Relaxed structures: amorphous Ge48Sb9Si5Se38

A learned potential made each cell by melting and quenching, and DFT then relaxed it at 0 K.

A cell of the glass, with its volume free (Ge47Sb8Se37Si5), relaxed in r2SCAN+rVV10:
97
Lattice="13.5699 0 0 0 13.5699 0 0 0 13.5699" pbc="T T T"
Se 6.85 5.24 0.409
Se 0.42 8.878 0.385
Sb 4.022 13.366 0.415
Ge 3.875 3.737 0.479
Ge 2.736 9.562 0.527
Ge 2.331 5.71 0.597
Ge 2.27 1.84 0.665
Se 6.096 10.305 0.695
Se 10.802 6.487 0.757
Se 11.861 1.701 0.971
Se 9.566 12.392 1.015
Ge 9.136 8.139 1.309
Se 3.699 7.503 1.416
Ge 6.34 1.002 1.622
Ge 9.878 2.84 1.759
Ge 8.288 10.544 1.872
Ge 2.647 11.639 1.954
Ge 0.271 2.457 2.112
Ge 0.66 4.91 2.228
Sb 0.052 12.095 2.238
Ge 8.736 0.659 2.392
Ge 5.168 2.986 2.504
Ge 12.02 5.938 2.739
Se 7.874 7.547 3.321
Se 12.344 8.226 3.414
Se 3.535 1.552 3.627
Ge 10.331 4.367 3.703
Se 5.991 12.58 4.025
Ge 5.815 4.618 4.2
Sb 3.918 10.899 4.206
Ge 1.99 5.186 4.312
Ge 4.162 6.617 4.43
Ge 7.546 10.34 4.386
Ge 13.484 1.87 4.509
Ge 8.178 5.405 4.451
Se 10.066 10.651 4.486
Ge 0.143 13.001 4.646
Ge 9.719 0.661 4.692
Ge 2.116 2.848 5.07
Se 1.969 8.703 5.064
Ge 11.182 2.632 5.204
Si 13.387 7.905 5.442
Ge 10.267 8.285 5.457
Ge 11.168 12.484 5.711
Se 0.045 5.654 5.751
Ge 2.344 12.451 5.786
Se 7.86 1.577 6.016
Ge 5.983 8.201 5.985
Ge 6.34 13.32 6.336
Ge 5.301 3.889 6.539
Ge 8.403 5.869 6.992
Se 4.533 6.162 6.973
Se 12.188 9.018 6.96
Ge 3.294 2.538 7.157
Si 2.567 9.315 7.245
Se 7.653 11.483 7.219
Se 8.122 8.187 7.447
Se 4.767 9.773 7.527
Ge 10.969 3.378 7.608
Se 10.754 5.761 7.578
Sb 3.969 13.549 7.649
Se 1.396 11.189 7.685
Ge 9.752 12.578 7.792
Ge 6.99 4.187 8.303
Se 1.936 7.439 8.367
Sb 1.451 4.001 8.467
Se 12.922 0.412 8.754
Ge 8.977 3.034 9.039
Si 12.795 2.724 9.06
Ge 8.859 0.686 9.418
Se 10.788 11.111 9.414
Se 6.503 0.42 9.663
Se 5.871 5.069 10.274
Se 0.208 9.406 10.299
Ge 11.441 7.788 10.409
Si 11.807 12.858 10.47
Se 7.409 10.091 10.637
Ge 2.133 8.009 10.666
Se 3.834 11.506 10.745
Ge 2.338 3.735 10.899
Se 9.017 6.543 10.932
Ge 9.579 4.175 11.179
Se 10.177 0.546 11.461
Sb 4.761 2.975 11.503
Sb 12.116 3.32 11.597
Sb 6.231 12.201 11.625
Ge 1.602 5.891 11.837
Se 12.776 5.904 11.78
Se 1.349 1.788 11.947
Ge 3.791 9.426 11.86
Ge 6.193 8.877 12.275
Se 10.837 9.342 12.306
Si 12.961 10.066 12.325
Se 13.133 12.363 12.328
Se 7.236 1.651 13
Ge 7.817 7.16 12.988
Ge 8.529 3.627 13.371

A cell of the glass, with its volume free (Ge48Sb10Se38Si5), relaxed in r2SCAN+rVV10:
101
Lattice="13.8732 0 0 0 13.8732 0 0 0 13.8732" pbc="T T T"
Ge 1.627 8.162 0.003
Se 8.164 3.206 0.148
Sb 5.671 11.446 0.284
Se 9.91 6.518 0.355
Ge 12.051 9.833 0.542
Ge 8.071 10.197 0.467
Ge 0.631 0.789 0.597
Se 2.372 13.053 0.637
Ge 0.159 6.271 0.816
Se 11.792 2.76 0.976
Ge 11.855 7.495 1.381
Se 7.84 13.817 1.563
Se 2.064 9.84 1.816
Se 4.351 1.412 1.912
Ge 4.617 5.151 2.248
Ge 4.943 7.645 2.232
Sb 13.527 11.281 2.266
Ge 7.964 2.246 2.358
Sb 13.272 3.945 2.782
Ge 8.651 9.265 2.782
Se 5.422 11.372 2.889
Ge 0.225 1.381 3.047
Ge 5.646 3.04 3.184
Se 2.367 4.989 3.154
Sb 11.774 13.786 3.248
Se 7.821 5.678 3.42
Si 7.292 12.572 3.397
Ge 10.791 8.097 3.499
Ge 2.909 8.409 3.662
Ge 9.955 1.826 3.817
Se 9.094 11.299 4.008
Ge 12.719 9.53 4.111
Sb 6.687 7.924 4.207
Sb 2.505 0.564 4.414
Ge 11.228 3.818 4.549
Ge 9.874 6.033 4.626
Ge 0.669 8.132 4.974
Se 3.801 10.092 5.227
Se 6.601 13.758 5.221
Sb 4.466 2.456 5.535
Ge 3.017 4.653 5.464
Se 13.249 6.166 5.587
Ge 8.703 0.936 5.736
Ge 4.701 6.484 5.833
Ge 11.82 13.142 5.849
Ge 12.42 10.794 6.148
Se 8.576 3.101 6.693
Se 12.223 3.098 6.731
Ge 0.932 3.52 6.66
Ge 8.73 6.552 6.805
Se 1.58 1.024 6.907
Ge 3.664 8.432 6.973
Se 9.814 13.277 7.148
Ge 1.28 8.868 7.249
Se 0.612 11.161 7.323
Ge 13.004 0.81 7.371
Se 8.914 8.981 7.362
Ge 6.375 5.921 7.599
Si 11.184 9.323 7.602
Ge 12.256 7.066 7.655
Se 10.394 5.578 8.314
Sb 6.65 3.385 8.423
Si 1.351 3.851 9.046
Se 6.328 10.45 8.951
Ge 0.253 7.636 9.127
Se 5.175 13.789 9.062
Ge 4.616 8.784 9.21
Se 1.947 6.016 9.535
Se 11.579 10.644 9.476
Se 3.577 3.329 9.574
Ge 6.186 6.939 9.875
Ge 12.42 0.947 9.991
Ge 8.083 8.687 10.029
Se 8.445 12.635 10.257
Si 3.848 1.2 10.393
Se 10.161 2.045 10.372
Se 13.483 3.171 10.383
Ge 9.603 6.37 10.593
Se 1.823 0.289 10.678
Se 2.94 9.448 10.718
Ge 9.579 10.58 10.827
Ge 5.917 12.13 10.78
Sb 7.478 4.737 10.912
Sb 12.442 7.974 11.164
Ge 11.152 4.41 11.392
Se 0.242 11.666 11.646
Ge 8.868 0.657 12.034
Ge 2.695 12.316 12.158
Se 5.065 1.346 12.323
Se 13.384 5.828 12.344
Ge 3.512 7.546 12.257
Ge 13.078 13.854 12.431
Se 7.368 8.411 12.817
Ge 13.803 9.561 12.784
Ge 10.175 10.949 13.232
Se 10.768 13.3 13.335
Se 1.586 2.852 13.559
Ge 10.306 4.224 13.703
Se 4.577 4.685 13.775
Ge 5.095 8.789 13.798
Si 3.792 2.542 13.866

A cell of the glass, with its volume free (Ge47Sb8Se37Si5), relaxed in r2SCAN+rVV10:
97
Lattice="13.5738 0 0 0 13.5738 0 0 0 13.5738" pbc="T T T"
Ge 8.664 8.094 0.043
Se 4.497 9.075 0.072
Se 8.704 5.692 0.294
Ge 11.077 5.202 0.536
Ge 10.593 2.71 0.693
Se 1.052 7.217 0.759
Se 4.467 13.151 0.855
Se 11.559 11.853 1.085
Ge 2.417 9.439 1.469
Ge 5.988 1.423 1.589
Ge 2.103 5.061 1.701
Se 5.162 5.735 1.761
Si 5.299 8.02 1.959
Ge 7.49 11.293 2.057
Ge 7.643 8.804 2.199
Ge 9.621 12.578 2.303
Se 3.935 2.542 2.549
Se 13.366 3.991 2.481
Ge 12.28 6.325 2.502
Ge 10.257 1.388 2.768
Si 12.334 11.613 3.219
Sb 3.903 12.19 3.363
Se 3.695 8.566 3.474
Se 13.347 9.614 3.478
Se 8.358 2.352 3.842
Se 10.127 5.354 3.781
Se 0.211 13.274 3.833
Ge 8.728 7.374 3.929
Ge 5.131 4.447 3.96
Se 6.497 12.016 4.208
Ge 3.691 1.123 4.474
Ge 12.064 1.285 4.515
Se 10.422 11.592 4.458
Se 2.888 5.163 4.722
Ge 13.439 3.322 4.839
Se 6.67 6.789 5.033
Ge 7.683 0.588 5.258
Se 0.383 7.139 5.541
Ge 12.415 8.927 5.587
Ge 1.874 2.149 5.823
Ge 10.05 8.152 5.798
Se 3.05 10.838 5.869
Ge 5.566 1.482 6.056
Ge 10.542 5.71 6.213
Ge 5.17 9.358 6.422
Ge 12.969 5.117 6.563
Ge 11.575 0.588 6.843
Ge 2.982 4.078 6.886
Ge 6.907 5.323 6.913
Se 8.967 4.078 7.021
Se 8.496 9.437 7.047
Se 4.006 7.298 7.105
Ge 9.21 13.567 7.211
Ge 1.712 0.312 7.475
Ge 5.333 3.495 7.464
Si 3.446 12.308 7.528
Ge 12.25 10.391 7.566
Se 5.509 13.252 7.691
Ge 9.871 11.224 7.827
Ge 13.236 12.615 7.882
Se 12.106 2.651 8.049
Sb 1.343 5.323 8.612
Se 7.11 6.764 8.83
Se 1.91 9.238 9.032
Se 5.555 10.074 9.026
Ge 8.317 0.993 9.28
Se 12.207 8.722 9.303
Si 3.42 10.879 9.346
Ge 4.665 7.65 9.425
Ge 6.695 2.856 9.473
Ge 0.394 3.016 9.634
Se 2.232 1.322 9.681
Sb 10.319 5.22 10.01
Se 9.648 11.328 10.23
Se 13.009 12.528 10.276
Ge 7.61 5.01 10.471
Ge 9.545 8.718 10.601
Sb 10.056 2.412 10.71
Ge 7.435 12.649 10.752
Ge 0.37 9.481 10.984
Se 5.35 1.715 11.105
Sb 3.023 5.411 11.197
Si 1.429 13.183 11.22
Se 3.257 11.797 11.418
Ge 12.245 5.47 11.947
Ge 0.783 7.034 11.879
Se 7.275 8.801 11.859
Ge 13.383 3.282 12
Sb 5.822 5.584 12.4
Sb 11.988 1.114 12.582
Se 10.772 8.782 12.829
Ge 8.483 2.377 12.888
Sb 2.303 3.373 13.042
Se 8.358 13.462 12.973
Ge 6.031 2.94 13.074
Se 1.016 0.016 13.356
Ge 6.213 11.623 13.409

A cell of the glass, with its volume free (Ge49Sb10Se39Si5), relaxed in r2SCAN+rVV10:
103
Lattice="13.9638 0 0 0 13.9638 0 0 0 13.9638" pbc="T T T"
Ge 7.292 3.34 0.042
Ge 5.551 13.613 0.575
Ge 6.021 5.452 0.853
Ge 9.632 11.065 1.224
Ge 13.756 0.111 1.257
Se 1.34 7.461 1.273
Ge 8.524 7.579 1.339
Se 8.537 1.814 1.476
Ge 1.502 12.328 1.491
Se 10.927 7.513 1.583
Sb 11.293 13.129 1.623
Ge 4.379 3.835 1.869
Se 4.822 7.856 2.031
Sb 6.88 9.464 2.451
Se 7.897 5.526 2.554
Se 2.716 0.461 2.744
Sb 13.335 2.199 2.942
Ge 11 9.525 2.904
Ge 5.134 0.292 2.972
Se 1.577 10.598 3.151
Se 2.854 4.966 3.302
Se 5.761 2.552 3.352
Ge 11.484 0.47 3.951
Ge 4.626 6.462 3.995
Ge 13.26 10.677 4.008
Se 10.366 3.958 4.316
Sb 12.358 5.695 4.447
Se 8.335 12.643 4.366
Ge 1.026 0.815 4.536
Ge 9.136 1.136 4.497
Si 6.163 13.057 4.816
Ge 7.034 6.175 4.89
Ge 7.516 8.619 4.905
Se 4.911 11.172 5.006
Ge 9.954 8.84 5.071
Ge 13.249 13.011 5.137
Se 3.19 7.754 5.408
Se 13.758 9.095 5.886
Ge 8.994 5.04 6.038
Se 2.727 1.721 6.073
Ge 2.495 4.25 6.329
Ge 13.855 4.379 6.265
Ge 10.75 6.819 6.267
Se 10.236 10.807 6.387
Ge 6.193 9.857 6.657
Ge 10.032 1.527 6.824
Ge 6.127 0.281 6.933
Sb 12.706 2.049 6.927
Se 6.189 2.657 6.854
Sb 1.888 10.815 6.894
Si 4.648 8.049 7.146
Se 5.868 6.152 7.457
Ge 12.296 10.307 7.475
Ge 8.416 3.218 7.649
Sb 13.66 12.58 7.778
Ge 2.082 0.441 8.155
Se 4.256 13.216 8.158
Se 10.172 13.565 8.325
Ge 13.729 5.478 8.48
Ge 7.762 13.323 8.541
Ge 11.729 6.866 8.557
Se 3.044 4.044 8.884
Ge 3.242 7.882 9.049
Sb 6.619 10.975 9.193
Se 2.121 9.992 9.291
Se 12.378 8.996 9.436
Sb 13.003 3.142 9.581
Se 8.975 9.916 9.69
Ge 1.638 2.345 9.913
Ge 1.776 5.961 9.853
Ge 8.333 3.194 10.092
Se 9.994 6.368 10.108
Sb 6.843 6.713 10.085
Ge 7.624 0.808 10.512
Se 6.27 4.253 10.735
Se 5.28 0.793 10.93
Se 4.771 8.071 10.899
Ge 10.568 11.924 10.984
Ge 10.451 4.161 11.101
Se 12.782 13.697 11.403
Ge 0.489 11.805 11.48
Se 1.053 7.966 11.867
Se 2.393 13.33 12.016
Ge 8.755 9.073 12.064
Ge 8.951 13.491 12.158
Ge 1.347 2.63 12.452
Se 6.767 10.387 12.749
Se 3.683 5.337 12.777
Ge 7.6 6.757 13.031
Si 13.512 1.118 13.064
Ge 5.542 1.737 13.073
Se 0.055 4.612 13.131
Se 10.701 10.32 13.05
Se 9.199 4.832 13.236
Si 1.605 6.232 13.279
Se 11.726 2.495 13.553
Se 3.654 9.977 13.615
Ge 3.49 3.029 13.67
Si 1.512 9.192 13.751
Ge 10.06 0.829 13.921
Se 13.943 10.877 13.903
Ge 3.426 12.34 13.909
Ge 7.622 12.295 13.877

A cell of the glass, with its volume free (Ge47Sb8Se37Si5), relaxed in r2SCAN+rVV10:
97
Lattice="13.6749 0 0 0 13.6749 0 0 0 13.6749" pbc="T T T"
Se 8.973 4.296 0.01
Ge 6.831 9.624 0.059
Ge 9.941 2.113 0.164
Ge 13.3 0.408 0.421
Se 6.964 7.144 0.419
Se 9.985 12.235 0.351
Se 4.938 3.774 0.816
Se 6.421 13.593 0.835
Ge 2.136 0.615 0.891
Ge 12.345 6.514 1.233
Se 13.117 10.374 1.444
Sb 12.185 2.537 1.509
Ge 11.167 8.811 1.496
Se 4.859 9.757 1.483
Ge 8.882 10.311 1.544
Si 11.94 12.309 1.546
Ge 8.385 1.005 1.723
Ge 3.75 2.138 2.142
Si 5.625 7.731 2.154
Se 3.685 6.5 2.414
Se 2.212 12.515 2.557
Se 10.378 5.696 2.761
Se 7.754 3.116 2.966
Ge 4.925 12.203 3.12
Se 1.844 3.319 3.204
Se 0.065 6.693 3.229
Se 7.772 11.379 3.565
Si 9.047 13.267 3.591
Se 11.287 12.769 3.74
Se 2.338 9.591 3.911
Se 6.993 7.855 3.994
Ge 4.877 0.88 4.079
Ge 10.05 3.436 4.117
Sb 0.833 0.483 4.19
Si 11.791 6.523 4.391
Si 3.289 7.54 4.413
Se 5.108 4.781 4.889
Ge 6.849 2.065 5.04
Se 10.722 8.506 4.964
Ge 4.251 10.743 5.098
Ge 0.093 9.754 5.224
Ge 2.797 4.245 5.301
Ge 5.212 8.436 5.5
Se 8.777 0.679 5.575
Ge 3.015 0.732 5.653
Se 8.73 5.051 5.659
Se 1.98 6.425 5.892
Se 12.413 5.041 6.032
Se 0.436 12.119 6.075
Ge 2.826 12.157 6.579
Ge 6.248 3.845 6.784
Ge 2.455 2.579 7.133
Se 6.798 11.495 7.195
Ge 10.39 5.033 7.31
Ge 10.129 8.925 7.28
Se 0.642 8.893 7.527
Se 5.974 0.786 7.95
Ge 7.761 9.458 8.017
Sb 5.422 8.038 8.141
Se 10.495 2.756 8.245
Ge 4.594 2.683 8.256
Se 10.943 13.116 8.43
Ge 6.495 5.619 8.692
Ge 10.366 6.955 8.804
Ge 10.979 10.726 8.91
Ge 2.951 11.951 9
Ge 5.46 12.394 9.028
Sb 1.164 6.268 9.116
Ge 1.14 2.595 9.228
Ge 1.415 10.055 9.521
Ge 12.39 2.678 9.846
Ge 8.514 2.581 10.016
Se 8.889 10.138 10.072
Ge 12.412 6.62 10.154
Sb 1.759 0.222 10.426
Sb 4.76 4.221 10.379
Ge 11.755 0.368 10.499
Sb 8.286 6.704 10.493
Ge 12.875 10.636 10.538
Ge 2.05 4.376 10.725
Ge 2.075 8.041 10.905
Se 6.746 12.632 11.066
Ge 9.433 4.489 11.345
Ge 11.867 4.564 11.346
Sb 5.356 9.922 11.394
Se 9.571 0.931 11.648
Ge 12.489 8.523 11.699
Se 4.2 7.554 11.835
Ge 13.382 12.718 11.856
Ge 5.669 0.75 12.333
Ge 6.296 3.22 12.526
Se 3.234 11.102 12.452
Ge 3.382 13.494 12.553
Se 10.405 8.547 12.809
Se 0.78 8.02 12.959
Se 1.724 3.99 13.08
Ge 13.049 4.456 13.516

A cell of the glass, with its volume free (Ge49Sb10Se39Si5), relaxed in r2SCAN+rVV10:
103
Lattice="13.9002 0 0 0 13.9002 0 0 0 13.9002" pbc="T T T"
Se 11.433 8.284 0.081
Se 3.138 6.873 0.172
Ge 3.682 3.404 0.337
Ge 8.432 8.225 0.306
Ge 7.598 4.715 0.602
Ge 10.962 13.761 0.561
Ge 7.331 2.179 0.893
Ge 0.962 7.595 0.924
Ge 10.083 6.33 1.063
Se 6.11 8.27 1.235
Se 13.697 11.366 1.32
Ge 3.76 12.95 1.283
Se 1.736 2.425 1.45
Ge 6.138 12.268 1.761
Se 3.3 10.532 1.875
Se 12.466 1.121 2.039
Ge 3.812 5.282 1.979
Si 1.179 9.726 2.039
Sb 10.457 11.301 2.122
Ge 6.179 5.951 2.212
Se 13.895 5.902 2.264
Ge 7.264 0.376 2.668
Ge 2.944 0.853 2.879
Ge 6.444 10.028 3.036
Se 9.911 3.416 3.158
Ge 1.712 4.434 3.191
Ge 9.407 13.386 3.474
Si 10.888 1.375 3.634
Ge 9.438 7.046 3.553
Se 4.522 2.636 3.762
Se 3.465 7.461 4.046
Se 0.128 9.441 4.025
Sb 8.883 9.664 4.002
Se 1.097 0.401 4.211
Ge 6.545 1.599 4.644
Ge 4.351 9.983 4.576
Sb 7.062 6.032 4.741
Ge 8.079 3.558 4.772
Se 4.522 12.712 4.773
Se 11.332 7.488 5.012
Ge 1.535 8.02 5.346
Ge 1.943 12.279 5.334
Ge 4.456 5.751 5.729
Se 11.805 1.495 5.757
Ge 3.064 3.663 5.797
Se 9.081 12.793 5.808
Se 0.738 5.943 6.191
Se 12.755 11.663 6.174
Si 11.183 13.334 6.551
Se 5.805 9.215 6.778
Ge 5.971 1.369 7.029
Sb 10.999 6.127 7.137
Ge 4.655 13.127 7.117
Sb 9.224 3.73 7.182
Se 1.991 9.491 7.17
Ge 5.033 3.599 7.544
Se 2.297 13.818 7.467
Ge 4.906 7.097 7.873
Se 8.083 1.126 8.111
Ge 6.998 5.25 8.155
Ge 13.545 6.986 8.195
Se 9.363 9.61 8.23
Ge 5.123 10.986 8.307
Ge 8.944 7.227 8.464
Si 13.023 11.751 8.474
Sb 1.271 2.999 8.603
Ge 2.278 7.514 8.662
Se 11.325 13.315 8.832
Se 7.036 12.063 9.338
Ge 1.18 12.691 9.34
Se 11.561 3.633 9.471
Ge 13.633 4.928 9.612
Se 12.524 9.82 9.631
Sb 3.861 2.924 9.853
Ge 3.099 11.12 9.888
Si 8.208 10.254 10.096
Ge 7.553 4.129 10.365
Sb 0.092 1.082 10.534
Sb 7.05 1.516 10.523
Se 6.522 8.806 10.64
Sb 4.165 5.623 10.793
Se 9.898 6.941 10.799
Se 2.422 8.979 10.849
Ge 9.926 4.453 11.049
Se 9.461 1.019 11.352
Ge 0.125 9.613 11.499
Se 9.808 10.735 11.641
Se 4.313 12.143 11.661
Ge 0.033 5.254 12.031
Ge 7.731 7.303 12.039
Se 2.092 1.286 12.177
Ge 6.445 5.201 12.275
Se 12.438 13.255 12.473
Ge 2.452 4.928 12.65
Ge 13.393 7.584 12.87
Ge 0.326 11.74 12.932
Ge 2.513 12.981 12.969
Se 12.946 3.385 13.124
Ge 10.619 4.136 13.454
Se 7.143 12.307 13.491
Se 5.215 1.606 13.563
Ge 9.538 1.798 13.608
Ge 8.836 10.686 13.889
